Relaxed structures from a DFT study of a free-standing (100) film of 6 cation layers cut from antipolar orthorhombic (Pbca) ZrO2; indexed on a 10.1 × 5.3 × 5.1 Å cell, with 1 × (O replaced by 2 Cl) on each face per 27 Å² cell

They can include metastable forms, forms that only their symmetry keeps from distorting, and reference structures, such as a clean host or a free molecule. Many lattices were held, and may come from another functional. Learned potentials proposed many of the starting structures, and made any amorphous part.

A film (4 Cl, 22 O and 12 Zr atoms), relaxed in r2SCAN+rVV10:
38
Lattice="5.0853 0 0 0 5.2627 0 0 0 30.2" pbc="T T F"
Cl 0.031 1.563 7.017
Cl 2.26 3.755 7.068
O 4.718 4.341 8.042
Zr 3.929 2.811 8.875
Zr 1.162 5.11 8.889
O 2.561 1.272 9.762
O 0.026 1.398 9.919
O 2.547 3.955 10.118
O 0.043 3.924 10.413
Zr 3.815 0.17 11.187
Zr 1.339 2.452 11.259
O 0.669 0.657 12.193
O 3.216 1.956 12.172
O 3.191 4.57 12.934
O 0.685 3.265 13.021
Zr 3.851 2.802 13.942
Zr 1.301 5.081 13.929
O 0.007 1.251 14.876
O 2.544 1.368 14.874
O 2.574 3.89 15.325
O 0.026 4.007 15.322
Zr 3.817 0.177 16.27
Zr 1.268 2.455 16.257
O 4.434 1.993 17.177
O 1.928 0.688 17.265
O 1.903 3.302 18.027
O 4.45 4.601 18.005
Zr 3.781 2.806 18.94
Zr 1.304 5.088 19.012
O 5.076 1.334 19.785
O 2.572 1.303 20.08
O 0.008 3.86 20.28
O 2.559 3.986 20.437
Zr 3.957 0.148 21.309
Zr 1.191 2.447 21.324
O 0.405 0.914 22.154
Cl 2.861 1.503 23.131
Cl 0.005 3.694 23.183
